Relaxed point defects in CuInMg2Se4 (I-42m)

Each is one defect in a periodic cell, named by the atoms that it adds and removes. Nearby atoms may have rearranged, and its site needn't be the most stable one. Unless it was free, the lattice is the bulk crystal's, which may come from another functional.

One Se vacancy (Cu6In6Mg12Se23, charge +2), loosely relaxed in r2SCAN:
47
Lattice="2.9457 -8.8372 -5.861 2.9457 8.8372 -5.861 8.8372 -2.9457 5.861" pbc="T T T"
Mg 5.808 -2.958 -8.923
Mg 5.519 3.265 -8.37
Mg 9.161 -0.414 -8.347
Se 4.32 -4.305 -7.283
Se 7.291 -1.643 -7.289
Se 4.289 1.419 -7.29
In 6.354 -5.431 -6.246
Cu 8.798 -2.989 -5.904
Cu 2.967 -2.856 -5.85
In 5.87 -0.027 -5.804
In 11.81 0.004 -5.781
Cu 8.852 2.942 -5.83
In 5.891 5.919 -5.776
Se 13.264 -4.341 -4.478
Se 10.204 -1.561 -4.476
Se 7.472 1.5 -4.469
Se 4.322 -1.525 -4.37
Se 4.339 4.314 -4.442
Se 7.482 -4.306 -4.297
Mg 11.697 -2.989 -2.98
Mg 5.957 2.912 -3.016
Mg 8.879 -5.967 -2.91
Mg 5.842 -2.908 -2.879
Mg 8.85 -0.02 -2.932
Mg 2.929 0.064 -2.932
Se 10.357 -10.322 -1.467
Se 10.409 1.409 -1.483
Se 7.276 4.491 -1.488
Se 7.307 -7.297 -1.389
Se 4.496 -4.473 -1.364
Se 10.364 -4.511 -1.431
Se 1.456 -1.405 -1.439
Se 7.303 -1.398 -1.432
Se 4.561 1.4 -1.431
Cu 11.401 5.528 -0.433
Cu 11.796 0 -0.056
In 8.821 2.924 -0.075
In 8.851 -2.936 -0.008
Cu 5.984 0.018 0.009
Se 10.434 -7.267 1.424
Se 7.307 -4.48 1.409
Se 4.516 -1.351 1.424
Se 10.402 -1.38 1.403
Se 7.343 1.408 1.43
Mg 8.843 -5.848 2.9
Mg 5.921 -2.957 2.895
Mg 8.877 -0.016 2.899

One Se vacancy (Cu6In6Mg12Se23, charge -2), relaxed in r2SCAN:
47
Lattice="2.9457 -8.8372 -5.861 2.9457 8.8372 -5.861 8.8372 -2.9457 5.861" pbc="T T T"
Mg 5.945 -3.076 -8.66
Se 7.468 -1.425 -7.38
Se 4.467 1.579 -7.39
Se 4.397 -4.451 -7.191
Cu 2.97 -2.973 -5.868
Cu 8.856 -2.859 -5.869
In 5.921 0.029 -5.852
Cu 3.067 2.98 -5.891
Cu 8.799 2.938 -5.692
In 5.512 -6.27 -5.387
Se 7.396 -4.345 -4.604
Se 10.275 -1.477 -4.462
Se 4.365 -1.513 -4.428
Se 4.403 4.366 -4.41
Se 7.394 1.559 -4.316
Se 13.276 -4.468 -4.246
Mg 5.87 -8.7 -3.083
Mg 3.083 -5.85 -3.043
Mg 8.763 -5.784 -3.016
Mg 5.982 -2.975 -3.009
Mg 11.732 -2.873 -2.93
Mg 8.882 -0.021 -2.923
Mg 2.975 0.068 -2.921
Mg 5.808 2.957 -2.806
Se 7.015 -7.024 -1.621
Se 10.588 -10.51 -1.461
Se 4.67 -4.616 -1.529
Se 10.377 -4.489 -1.445
Se 7.291 -1.398 -1.425
Se 1.366 -1.279 -1.433
Se 10.418 1.424 -1.432
Se 7.332 4.511 -1.415
Se 4.397 1.438 -1.326
In 8.831 -8.704 -0.343
In 3.031 -2.968 -0.189
Cu 11.39 5.434 -0.14
In 8.842 -2.95 -0.002
Cu 5.851 0.012 0.021
In 8.812 2.901 0.026
Se 10.447 -1.378 1.343
Se 10.427 -7.285 1.462
Se 7.318 -4.492 1.454
Se 4.483 -1.394 1.481
Se 7.286 1.374 1.501
Mg 8.919 -5.871 2.947
Mg 8.934 -0.014 2.946
Mg 5.944 -2.906 2.959

One Se vacancy (Cu6In6Mg12Se23, charge +1, atomic moments summing to 0.6 μB), loosely relaxed in r2SCAN:
47
Lattice="2.9457 -8.8372 -5.861 2.9457 8.8372 -5.861 8.8372 -2.9457 5.861" pbc="T T T"
Mg 5.754 -2.999 -8.887
Mg 9.151 -0.374 -8.361
Mg 5.517 3.276 -8.345
Se 4.254 -4.293 -7.265
Se 7.284 -1.613 -7.306
Se 4.281 1.411 -7.302
In 6.718 -5.072 -6.613
Cu 8.702 -3.091 -5.894
Cu 2.965 -2.875 -5.81
In 5.864 -0.028 -5.803
In 11.804 -0.022 -5.764
In 5.873 5.918 -5.783
Se 13.266 -4.352 -4.486
Se 10.173 -1.6 -4.504
Se 7.476 1.507 -4.477
Se 4.34 4.316 -4.451
Se 4.327 -1.525 -4.36
Se 7.426 -4.356 -4.207
Mg 11.682 -3.005 -2.992
Mg 5.918 2.852 -2.987
Mg 8.89 -5.937 -2.903
Mg 5.865 -2.896 -2.871
Mg 8.84 -0.044 -2.947
Mg 2.954 0.079 -2.913
Se 10.347 -10.322 -1.477
Se 1.441 -1.405 -1.453
Se 10.398 1.393 -1.492
Se 7.291 4.465 -1.495
Se 7.337 -7.299 -1.374
Se 4.502 -4.461 -1.355
Se 10.385 -4.51 -1.4
Se 7.304 -1.38 -1.401
Se 4.579 1.319 -1.421
Cu 11.384 5.526 -0.444
Cu 11.799 -0.005 -0.053
In 8.811 2.902 -0.07
Cu 5.921 -5.893 0.026
In 8.862 -2.925 -0.019
Cu 5.963 0.009 0.052
Se 10.412 -7.279 1.447
Se 7.311 -4.472 1.406
Se 4.501 -1.37 1.443
Se 10.398 -1.379 1.419
Se 7.335 1.406 1.445
Mg 8.825 -5.851 2.903
Mg 5.917 -2.966 2.897
Mg 8.895 0.018 2.926

One Se vacancy (Cu6In6Mg12Se23, charge -1, atomic moments summing to 0.6 μB), relaxed in r2SCAN:
47
Lattice="2.9457 -8.8372 -5.861 2.9457 8.8372 -5.861 8.8372 -2.9457 5.861" pbc="T T T"
Mg 5.92 -3.048 -8.669
Se 7.466 -1.423 -7.39
Se 4.455 1.59 -7.399
Se 4.414 -4.461 -7.178
Cu 3.009 -2.95 -5.896
Cu 8.806 -2.896 -5.907
In 5.924 0.044 -5.865
Cu 3.018 2.942 -5.903
Cu 8.818 2.941 -5.815
In 5.542 -6.245 -5.361
Se 7.397 -4.349 -4.539
Se 4.376 -1.498 -4.438
Se 10.221 -1.537 -4.444
Se 7.412 1.585 -4.364
Se 4.358 4.324 -4.402
Se 13.321 -4.428 -4.322
Mg 5.874 -8.673 -3.065
Mg 3.097 -5.863 -3.037
Mg 8.817 -5.791 -2.997
Mg 5.971 -2.935 -2.989
Mg 11.772 -2.9 -2.939
Mg 8.851 0.003 -2.931
Mg 2.996 0.057 -2.912
Mg 5.817 2.926 -2.809
Se 10.445 -10.415 -1.466
Se 7.22 -7.178 -1.524
Se 4.58 -4.511 -1.49
Se 1.416 -1.37 -1.452
Se 10.415 1.41 -1.451
Se 10.405 -4.474 -1.442
Se 7.299 -1.381 -1.419
Se 7.312 4.502 -1.427
Se 4.385 1.445 -1.305
Cu 11.422 5.498 -0.257
In 8.82 -8.786 -0.09
In 2.97 -2.987 -0.04
In 8.856 -2.936 -0.01
Cu 5.869 0.031 0.001
In 8.831 2.915 0.003
Se 10.453 -7.28 1.428
Se 7.314 -4.486 1.425
Se 4.466 -1.376 1.447
Se 10.428 -1.39 1.388
Se 7.305 1.391 1.476
Mg 8.886 -5.889 2.913
Mg 5.899 -2.933 2.921
Mg 8.921 0.016 2.95

One Mg vacancy (Cu6In6Mg11Se24, charge -2), loosely relaxed in r2SCAN:
47
Lattice="2.9457 -8.8372 -5.861 2.9457 8.8372 -5.861 8.8372 -2.9457 5.861" pbc="T T T"
Mg 5.906 -2.939 -8.789
Se 4.438 1.615 -7.374
Se 4.355 -4.341 -7.297
Se 7.428 -1.519 -7.292
Cu 8.828 -2.929 -5.851
In 5.815 0.06 -5.914
Cu 3.005 2.859 -5.904
Cu 3.041 -8.787 -5.802
In 5.816 -5.959 -5.801
Se 7.425 -4.355 -4.444
Se 13.33 -4.332 -4.422
Se 4.354 -1.551 -4.433
Se 10.26 -1.533 -4.436
Se 7.436 1.539 -4.431
Se 4.35 4.359 -4.437
Se 4.274 -7.339 -4.341
Mg 5.828 -8.787 -2.986
Mg 5.886 2.944 -2.953
Mg 8.814 -5.886 -2.93
Mg 5.837 -3.018 -2.897
Mg 11.832 -2.872 -2.88
Mg 2.944 -0.034 -2.928
Mg 8.836 -0.008 -2.946
Se 4.409 -4.569 -1.522
Se 10.382 -4.477 -1.451
Se 10.377 -10.377 -1.423
Se 7.289 -7.299 -1.44
Se 1.404 -1.42 -1.421
Se 7.289 -1.424 -1.445
Se 4.478 1.411 -1.446
Se 10.382 1.396 -1.435
Se 7.295 4.486 -1.436
In 3.023 -3.016 -0.075
Cu 5.848 -5.812 -0.049
In 8.835 -2.96 0.004
Cu 5.88 -0.009 -0.003
In 8.863 2.955 0.001
In 8.895 -8.75 0.05
Cu 11.692 -5.93 0.06
Se 4.47 -1.404 1.44
Se 10.378 -1.408 1.439
Se 7.298 1.407 1.431
Se 10.448 -7.375 1.512
Se 7.297 -4.494 1.45
Mg 8.905 -5.941 2.884
Mg 5.894 -2.923 2.934
Mg 8.838 -0.002 2.953

One Mg vacancy (Cu6In6Mg11Se24, charge -1, atomic moments summing to 0.8 μB), loosely relaxed in r2SCAN:
47
Lattice="2.9457 -8.8372 -5.861 2.9457 8.8372 -5.861 8.8372 -2.9457 5.861" pbc="T T T"
Mg 5.913 -2.936 -8.795
Se 4.449 1.625 -7.387
Se 4.357 -4.335 -7.304
Se 7.425 -1.519 -7.285
Cu 8.825 -2.93 -5.854
In 5.812 0.062 -5.907
Cu 3.007 2.856 -5.916
Cu 3.037 -8.783 -5.828
In 5.82 -5.944 -5.803
Se 4.268 -7.36 -4.362
Se 7.422 -4.352 -4.44
Se 13.334 -4.329 -4.428
Se 4.35 -1.548 -4.433
Se 10.256 -1.539 -4.433
Se 7.431 1.541 -4.428
Se 4.351 4.352 -4.44
Mg 5.829 -8.791 -2.966
Mg 8.821 -5.886 -2.936
Mg 5.839 -3.009 -2.897
Mg 11.836 -2.875 -2.876
Mg 2.951 -0.024 -2.924
Mg 8.83 -0.012 -2.943
Mg 5.882 2.944 -2.94
Se 4.408 -4.573 -1.524
Se 10.374 -10.375 -1.435
Se 7.292 -7.294 -1.435
Se 10.384 -4.479 -1.445
Se 1.415 -1.418 -1.413
Se 7.288 -1.428 -1.44
Se 4.475 1.413 -1.431
Se 10.379 1.391 -1.433
Se 7.292 4.487 -1.432
Cu 5.845 -5.822 -0.056
In 3.03 -3.018 -0.051
Cu 11.697 -5.936 0.042
In 8.834 -2.958 0.01
Cu 5.881 -0.014 -0.011
In 8.856 2.955 0.008
In 8.895 -8.767 0.062
Se 7.29 -4.502 1.447
Se 4.472 -1.395 1.44
Se 10.385 -1.409 1.434
Se 7.295 1.404 1.427
Se 10.455 -7.351 1.5
Mg 8.895 -5.939 2.911
Mg 5.883 -2.928 2.935
Mg 8.842 0.003 2.942

One In vacancy (Cu6In5Mg12Se24, charge -3), relaxed in r2SCAN:
47
Lattice="2.9457 -8.8372 -5.861 2.9457 8.8372 -5.861 8.8372 -2.9457 5.861" pbc="T T T"
Cu 5.877 -0.002 -11.68
Mg 5.998 -2.881 -8.715
Mg 8.764 -0.093 -8.718
Mg 5.807 2.889 -8.705
Se 4.346 -4.345 -7.303
Se 7.364 -1.467 -7.239
Se 4.426 1.479 -7.235
In 5.89 -5.894 -5.87
Cu 8.755 -2.887 -5.947
Cu 3.029 2.886 -5.937
In 5.9 5.855 -5.865
Cu 2.992 -2.881 -5.778
In 11.731 -0.006 -5.818
Cu 8.792 2.896 -5.766
Se 4.412 -1.468 -4.498
Se 7.378 1.474 -4.496
Se 4.356 -7.421 -4.412
Se 7.429 -4.351 -4.429
Se 13.309 -4.36 -4.396
Se 10.215 -1.579 -4.421
Se 4.341 4.351 -4.424
Mg 5.79 -2.877 -3.022
Mg 3.017 -0.095 -3.011
Mg 8.778 0.088 -3.023
Mg 5.982 2.877 -3.034
Mg 8.83 -5.883 -2.935
Mg 11.851 -2.833 -2.851
Mg 11.797 2.927 -2.928
Mg 8.819 5.875 -2.941
Se 10.384 -4.484 -1.453
Se 7.312 -1.414 -1.466
Se 4.48 1.417 -1.464
Se 10.356 -10.375 -1.434
Se 7.297 -7.298 -1.448
Se 4.515 -4.488 -1.443
Se 1.402 -1.398 -1.423
Se 10.386 1.386 -1.432
Se 7.275 4.484 -1.436
In 8.868 -2.92 -0.016
Cu 5.905 0.003 -0.042
In 8.864 2.969 -0.034
Se 10.386 -7.302 1.417
Se 7.325 -4.476 1.428
Se 4.495 -1.392 1.419
Se 10.394 -1.39 1.445
Se 7.309 1.414 1.423
Mg 8.848 -0.001 2.934

One In vacancy (Cu6In5Mg12Se24, charge -2, atomic moments summing to 0.8 μB), relaxed in r2SCAN:
47
Lattice="2.9457 -8.8372 -5.861 2.9457 8.8372 -5.861 8.8372 -2.9457 5.861" pbc="T T T"
Cu 5.885 -0.002 -11.682
Mg 5.976 -2.902 -8.723
Mg 8.78 -0.074 -8.727
Mg 5.871 2.909 -8.72
Se 4.341 -4.346 -7.296
Se 4.388 1.533 -7.27
Se 7.391 -1.499 -7.25
In 5.895 -5.895 -5.876
Cu 8.789 -2.896 -5.94
Cu 3.002 2.899 -5.938
Cu 2.981 -2.879 -5.764
In 11.75 -0.004 -5.826
Cu 8.776 2.903 -5.765
Se 4.404 -1.468 -4.509
Se 7.373 1.468 -4.511
Se 4.364 -7.425 -4.416
Se 7.432 -4.352 -4.431
Se 13.319 -4.361 -4.399
Se 10.228 -1.572 -4.413
Se 4.346 4.35 -4.429
Mg 5.812 -2.864 -3.027
Mg 3.016 -0.082 -3.006
Mg 8.764 0.073 -3.024
Mg 5.978 2.87 -3.031
Mg 8.818 -5.897 -2.93
Mg 11.837 -2.884 -2.86
Mg 8.824 5.887 -2.939
Se 7.308 -1.408 -1.461
Se 4.483 1.417 -1.465
Se 10.363 -10.38 -1.425
Se 7.292 -7.303 -1.43
Se 4.532 -4.465 -1.442
Se 10.37 -4.497 -1.445
Se 1.406 -1.391 -1.426
Se 10.379 1.383 -1.436
Se 7.28 4.481 -1.437
In 2.957 -2.965 -0.007
In 8.849 -2.926 -0.017
Cu 5.893 0 -0.041
In 8.852 2.96 -0.005
Se 10.396 -7.303 1.436
Se 7.316 -4.481 1.434
Se 4.494 -1.391 1.423
Se 10.382 -1.393 1.444
Se 7.297 1.405 1.426
Mg 8.857 -5.899 2.937
Mg 8.839 0 2.941

One interstitial Se atom (Cu6In6Mg12Se25, charge -2), loosely relaxed in r2SCAN:
49
Lattice="2.9457 -8.8372 -5.861 2.9457 8.8372 -5.861 8.8372 -2.9457 5.861" pbc="T T T"
Mg 5.658 -2.855 -8.867
Mg 5.898 2.845 -8.853
Mg 8.878 -0.064 -8.743
Se 7.414 -1.607 -7.312
Se 4.333 1.469 -7.33
Se 4.689 -4.543 -7.019
In 5.923 -0.021 -5.887
In 5.799 5.814 -5.913
Cu 8.835 -2.935 -5.81
In 11.809 -0.057 -5.83
In 6.238 -6.031 -5.711
Se 13.652 -4.017 -4.798
Se 4.381 -1.571 -4.477
Se 4.501 -7.474 -4.415
Se 10.297 -1.597 -4.368
Se 7.458 1.525 -4.436
Se 4.268 4.345 -4.416
Se 7.652 -4.412 -4.262
Mg 2.92 0.043 -3.104
Se 11.806 -5.843 -2.976
Mg 11.857 -3.211 -2.962
Mg 5.885 -3.065 -3
Mg 11.743 2.918 -2.969
Mg 9.172 -5.976 -2.855
Mg 8.852 -0.034 -2.902
Mg 5.905 2.976 -2.949
Mg 8.796 5.904 -2.832
Se 10.425 -10.217 -1.573
Se 7.208 -1.463 -1.555
Se 1.485 -1.428 -1.609
Se 4.506 1.322 -1.601
Se 4.454 -4.561 -1.467
Se 7.379 -7.317 -1.438
Se 10.357 1.418 -1.422
Se 7.28 4.468 -1.376
Se 10.174 -4.226 -1.072
Cu 0.269 0.249 -0.314
Cu 5.638 -0.266 -0.196
Cu 11.83 -5.939 -0.111
Cu 5.922 -5.935 -0.032
Cu 11.768 -0.045 -0.032
In 8.626 -2.738 0.208
In 8.823 2.94 0.193
Se 6.976 1.11 1.125
Se 10.405 -7.317 1.423
Se 4.391 -1.541 1.416
Se 7.168 -4.486 1.515
Se 10.286 -1.221 1.52
Mg 8.803 0.377 2.919

One interstitial Se atom (Cu6In6Mg12Se25, charge -1, atomic moments summing to 0.8 μB), loosely relaxed in r2SCAN:
49
Lattice="2.9457 -8.8372 -5.861 2.9457 8.8372 -5.861 8.8372 -2.9457 5.861" pbc="T T T"
Mg 5.75 -2.887 -8.85
Mg 5.881 2.891 -8.85
Mg 8.873 -0.075 -8.707
Se 7.419 -1.623 -7.289
Se 4.33 1.491 -7.343
Se 4.717 -4.616 -6.998
In 5.9 -0.026 -5.905
Cu 8.839 2.89 -5.891
In 5.839 5.831 -5.893
Cu 8.814 -2.987 -5.787
In 11.79 -0.036 -5.843
In 6.194 -6.133 -5.64
Se 13.582 -4.093 -4.876
Se 4.351 -1.597 -4.523
Se 4.414 -7.545 -4.373
Se 10.277 -1.593 -4.402
Se 7.427 1.509 -4.441
Se 4.281 4.338 -4.435
Se 7.603 -4.445 -4.266
Mg 2.937 0.012 -3.098
Mg 11.841 -3.123 -2.976
Mg 5.872 -3.041 -3
Mg 11.756 2.912 -2.989
Mg 8.829 -0.05 -2.923
Mg 5.876 2.947 -2.946
Mg 9.163 -5.913 -2.828
Se 11.993 -5.705 -2.838
Mg 8.78 5.899 -2.826
Se 10.408 -10.211 -1.579
Se 1.485 -1.444 -1.595
Se 4.504 1.298 -1.553
Se 4.459 -4.547 -1.464
Se 7.203 -1.449 -1.524
Se 10.368 1.385 -1.463
Se 7.372 -7.295 -1.449
Se 7.248 4.458 -1.393
Se 10.133 -4.188 -1.102
Cu 0.239 0.236 -0.352
Cu 11.806 -5.925 -0.348
Cu 5.741 -0.175 -0.089
Cu 11.755 -0.048 -0.031
In 8.839 2.929 0.078
In 8.576 -2.746 0.251
Se 7.105 1.216 1.215
Se 10.416 -7.291 1.368
Se 4.419 -1.497 1.434
Se 7.141 -4.508 1.53
Se 10.3 -1.25 1.515
Mg 8.89 0.363 2.956

One interstitial Mg atom (Cu6In6Mg13Se24, charge +2), relaxed in r2SCAN:
49
Lattice="2.9457 -8.8372 -5.861 2.9457 8.8372 -5.861 8.8372 -2.9457 5.861" pbc="T T T"
Mg 5.906 -2.946 -8.786
Mg 8.839 -0.018 -8.804
Mg 5.906 2.94 -8.78
Se 7.405 -1.51 -7.304
Se 4.3 1.591 -7.294
Se 4.428 -4.336 -7.229
Cu 8.789 -2.904 -5.889
In 5.843 0.019 -5.905
Cu 2.982 -8.811 -5.836
In 5.941 -5.912 -5.807
Cu 2.977 -2.989 -5.81
Se 10.254 -1.581 -4.471
Se 7.376 1.582 -4.493
Se 4.318 4.365 -4.455
Se 4.367 -7.429 -4.415
Se 7.486 -4.337 -4.419
Se 13.367 -4.283 -4.388
Se 4.333 -1.51 -4.428
Mg 8.809 0.004 -3.182
Mg 5.843 -2.986 -3.014
Mg 5.855 2.954 -2.968
Mg 8.789 -5.891 -2.892
Mg 11.78 -2.908 -2.916
Mg 3.002 -0.038 -2.841
Se 10.459 -4.58 -1.465
Se 7.391 -1.467 -1.453
Se 10.265 1.453 -1.461
Se 7.224 4.565 -1.5
Se 10.357 -10.428 -1.406
Se 7.302 -7.327 -1.441
Se 4.508 -4.475 -1.447
Se 1.386 -1.402 -1.422
Se 4.534 1.409 -1.419
Cu 5.887 -5.922 -0.053
In 8.845 -8.845 0.001
In 8.854 -3.239 0.004
In 2.954 -2.953 -0.019
Cu 5.929 -0.003 0.006
Mg 8.843 -0.012 -0.001
Cu 11.739 0.018 0.011
In 8.82 3.246 -0.013
Se 10.39 -7.321 1.437
Se 4.5 -1.391 1.397
Se 7.397 1.439 1.45
Se 7.244 -4.582 1.465
Se 10.305 -1.45 1.459
Mg 8.91 -5.891 2.905
Mg 5.885 -2.913 2.888
Mg 8.86 0.002 3.18

One interstitial Mg atom (Cu6In6Mg13Se24, charge +1, atomic moments summing to 0.7 μB), loosely relaxed in r2SCAN:
49
Lattice="2.9457 -8.8372 -5.861 2.9457 8.8372 -5.861 8.8372 -2.9457 5.861" pbc="T T T"
Mg 5.894 -2.931 -8.8
Mg 8.843 -0.017 -8.794
Mg 5.908 2.926 -8.763
Se 7.394 -1.507 -7.3
Se 4.271 1.577 -7.312
Se 4.445 -4.291 -7.188
Cu 2.997 -8.791 -5.855
Cu 8.771 -2.904 -5.865
In 5.801 0.011 -5.905
In 5.947 -5.891 -5.815
Cu 2.958 -2.996 -5.768
In 11.789 -0.007 -5.849
Se 7.33 1.628 -4.564
Se 10.23 -1.555 -4.455
Se 4.341 4.398 -4.456
Se 4.378 -7.422 -4.409
Se 7.49 -4.349 -4.39
Se 13.375 -4.281 -4.436
Se 4.299 -1.508 -4.423
Mg 8.752 0.075 -3.219
Mg 5.849 -2.954 -3.018
Mg 5.857 2.97 -2.968
Mg 8.837 -5.943 -2.93
Mg 11.761 -2.95 -2.939
Mg 3.003 -0.003 -2.833
Se 10.545 -4.705 -1.555
Se 7.231 -1.272 -1.62
Se 4.514 -4.46 -1.462
Se 7.22 4.563 -1.467
Se 10.367 -10.395 -1.413
Se 7.312 -7.323 -1.446
Se 1.407 -1.404 -1.417
Se 4.534 1.44 -1.404
Se 10.253 1.393 -1.438
Cu 5.909 -5.894 -0.067
In 8.823 -3.291 -0.07
In 2.988 -2.931 -0.007
Mg 8.842 -0.207 -0.013
Cu 5.923 0.022 -0.002
Cu 11.745 0.011 0.048
In 8.826 3.178 -0.024
Se 4.529 -1.38 1.422
Se 7.437 1.383 1.425
Se 10.384 -7.332 1.468
Se 7.202 -4.667 1.562
Se 10.401 -1.352 1.589
Mg 5.904 -2.943 2.908
Mg 8.891 -5.918 2.955
Mg 8.92 0.035 3.196

One interstitial In atom (Cu6In7Mg12Se24, charge +3), relaxed in r2SCAN:
49
Lattice="2.9457 -8.8372 -5.861 2.9457 8.8372 -5.861 8.8372 -2.9457 5.861" pbc="T T T"
Mg 6.117 -2.732 -8.523
Se 4.349 -4.385 -7.367
Se 4.314 1.606 -7.261
Se 7.517 -1.295 -7.132
In 5.914 -5.989 -5.833
In 11.692 0.023 -5.796
Cu 2.951 8.7 -5.76
Cu 8.743 -2.862 -5.729
In 5.856 0.129 -5.744
Se 4.352 -1.566 -4.473
Se 4.28 -7.442 -4.424
Se 13.276 -4.512 -4.428
Se 7.424 -4.404 -4.44
Se 7.45 1.642 -4.373
Se 4.332 4.508 -4.404
Se 10.221 -1.543 -4.346
Mg 5.878 -2.985 -2.964
Mg 5.794 2.934 -2.96
Mg 5.914 -8.718 -2.927
Mg 8.887 -5.887 -2.929
Mg 2.939 -5.848 -2.919
Mg 11.777 -2.929 -2.887
Mg 3.013 -0.042 -2.924
Mg 8.762 -0.022 -2.931
Se 7.022 4.709 -1.562
Se 1.393 -1.364 -1.456
Se 10.295 1.505 -1.453
Se 7.339 -7.236 -1.427
Se 4.49 -4.485 -1.415
Se 10.395 -4.479 -1.436
Se 7.259 -1.434 -1.449
Se 4.53 1.367 -1.415
Se 10.19 -10.584 -1.23
In 8.577 3.203 -0.325
In 8.764 -3.009 -0.066
In 3.022 -2.827 -0.09
Cu 5.906 -5.869 0.003
Cu 11.768 -5.894 -0.034
Cu 5.981 -0.008 0.023
Cu 11.768 0.01 0.013
Se 10.403 -7.301 1.392
Se 4.481 -1.305 1.432
Se 7.459 1.388 1.394
Se 7.285 -4.491 1.454
Se 10.297 -1.436 1.499
In 10.281 1.461 1.511
Mg 5.835 -2.917 2.842
Mg 8.908 -5.862 2.874
Mg 8.66 -0.324 3.226

One interstitial In atom (Cu6In7Mg12Se24, charge +1), loosely relaxed in r2SCAN:
49
Lattice="2.9457 -8.8372 -5.861 2.9457 8.8372 -5.861 8.8372 -2.9457 5.861" pbc="T T T"
Mg 5.89 -3.012 -8.764
Mg 8.783 -0.06 -8.811
Mg 5.811 2.889 -8.794
Se 7.38 -1.536 -7.272
Se 4.217 1.55 -7.289
Se 4.401 -4.081 -6.941
Cu 8.796 -2.969 -5.894
In 11.699 -0.052 -5.865
In 5.798 0.004 -5.883
In 5.918 -5.907 -5.82
Cu 14.709 -2.953 -5.834
Cu 3.137 3.183 -5.826
Se 4.089 -1.375 -4.487
Se 7.353 1.582 -4.518
Se 4.572 4.595 -4.474
Se 4.326 -7.447 -4.424
Se 7.481 -4.396 -4.423
Se 13.344 -4.36 -4.388
Se 10.177 -1.587 -4.435
Se 2.271 2.368 -3.591
Mg 5.613 -3.039 -3.303
Mg 8.8 -6.129 -3.094
Mg 8.683 -0.029 -3.082
Mg 5.885 2.985 -2.952
Mg 11.714 -2.989 -2.946
Mg 3.064 0.115 -2.731
Mg 11.879 -8.615 -2.452
Se 6.941 -1.474 -1.829
Se 10.266 -4.653 -1.618
Se 4.463 -4.504 -1.556
Se 7.259 -7.357 -1.481
Se 1.388 -1.343 -1.47
Se 10.299 1.36 -1.475
Se 7.321 4.518 -1.45
Se 10.379 -10.382 -1.414
Se 4.681 1.451 -1.259
In 8.397 -3.233 -0.513
Cu 5.842 -5.914 -0.111
In 3.105 -2.803 -0.132
Cu 6.068 -0.105 -0.03
In 8.861 3.034 -0.009
Cu 11.499 -5.801 0.094
In 9.546 -0.881 0.328
Se 10.286 -7.359 1.448
Se 7.211 -4.551 1.378
Se 4.57 -1.333 1.423
Se 7.569 1.201 1.402
Mg 8.861 -5.848 2.876
Mg 5.913 -2.925 2.889

One interstitial In atom (Cu6In7Mg12Se24, charge +2, atomic moments summing to 0.7 μB), loosely relaxed in r2SCAN:
49
Lattice="2.9457 -8.8372 -5.861 2.9457 8.8372 -5.861 8.8372 -2.9457 5.861" pbc="T T T"
Cu 5.907 -0.056 -11.647
Mg 6.044 -2.779 -8.568
Se 4.341 -4.384 -7.263
Se 4.355 1.559 -7.301
Se 7.49 -1.366 -7.163
Cu 2.989 2.908 -5.906
In 5.908 -5.949 -5.807
Cu 8.762 -2.879 -5.752
In 11.709 0.02 -5.794
In 5.862 0.091 -5.759
Se 4.314 -7.441 -4.405
Se 7.432 -4.373 -4.415
Se 13.3 -4.386 -4.42
Se 4.34 -1.546 -4.439
Se 10.213 -1.538 -4.356
Se 7.443 1.618 -4.389
Se 4.402 4.461 -4.415
Mg 5.884 -2.957 -2.952
Mg 5.91 -8.76 -2.914
Mg 2.952 -5.853 -2.929
Mg 8.851 -5.888 -2.919
Mg 11.764 -2.936 -2.899
Mg 2.972 -0.032 -2.908
Mg 8.771 -0.008 -2.928
Mg 5.836 2.927 -2.936
Se 10.306 1.503 -1.484
Se 7.087 4.668 -1.531
Se 7.318 -7.258 -1.415
Se 4.498 -4.479 -1.43
Se 10.392 -4.499 -1.434
Se 1.386 -1.376 -1.432
Se 7.263 -1.417 -1.438
Se 4.489 1.395 -1.428
Se 10.231 -10.515 -1.286
In 8.62 3.189 -0.206
In 8.77 -3.014 -0.064
In 3.016 -2.856 -0.07
Cu 5.895 -5.873 -0.001
Cu 11.772 -5.892 0.008
Cu 5.917 0.004 -0.003
Se 10.384 -7.293 1.422
Se 7.269 -4.487 1.444
Se 4.477 -1.326 1.433
Se 7.323 1.415 1.391
Se 10.3 -1.483 1.468
In 10.337 1.412 1.469
Mg 8.88 -5.847 2.886
Mg 5.845 -2.914 2.858
Mg 8.646 -0.206 3.14

Se in place of one Cu atom (Cu5In6Mg12Se25, charge +3), relaxed in r2SCAN:
48
Lattice="2.9457 -8.8372 -5.861 2.9457 8.8372 -5.861 8.8372 -2.9457 5.861" pbc="T T T"
Mg 5.958 -2.983 -8.775
Mg 8.881 -0.071 -8.724
Mg 5.796 3.007 -8.722
Se 4.328 -4.29 -7.303
Se 7.411 -1.539 -7.294
Se 4.345 1.529 -7.287
In 6.028 -5.742 -6.012
Cu 2.941 -2.905 -5.852
Cu 8.813 -2.939 -5.868
Se 2.949 -8.804 -5.839
In 5.876 -0.005 -5.839
Cu 8.823 2.941 -5.818
In 11.631 0.139 -5.73
In 6.037 5.754 -5.736
Se 4.331 4.316 -4.45
Se 4.45 -7.308 -4.418
Se 13.19 -4.468 -4.426
Se 7.45 -4.319 -4.414
Se 4.339 -1.558 -4.424
Se 10.198 -1.56 -4.432
Se 7.434 1.528 -4.43
Mg 3.013 0.058 -2.989
Mg 5.886 2.917 -2.969
Mg 11.72 2.906 -2.967
Mg 8.809 5.817 -2.966
Mg 8.85 -5.873 -2.931
Mg 5.891 -2.922 -2.926
Mg 11.718 -2.881 -2.875
Mg 8.797 -0.023 -2.93
Se 10.248 -10.217 -1.461
Se 7.257 -7.247 -1.453
Se 4.528 -4.525 -1.452
Se 10.387 1.357 -1.45
Se 7.245 4.49 -1.454
Se 10.391 -4.493 -1.439
Se 1.554 -1.535 -1.445
Se 7.289 -1.413 -1.421
Se 4.521 1.389 -1.427
In 8.701 2.803 -0.162
In 8.849 -2.943 -0.02
Cu 5.909 -0.022 0
Cu 11.773 -0.036 0.001
Se 10.394 -7.256 1.423
Se 7.309 -4.484 1.424
Se 10.384 -1.413 1.431
Se 7.266 1.379 1.441
Se 4.526 -1.388 1.452
Mg 8.923 0.063 2.862
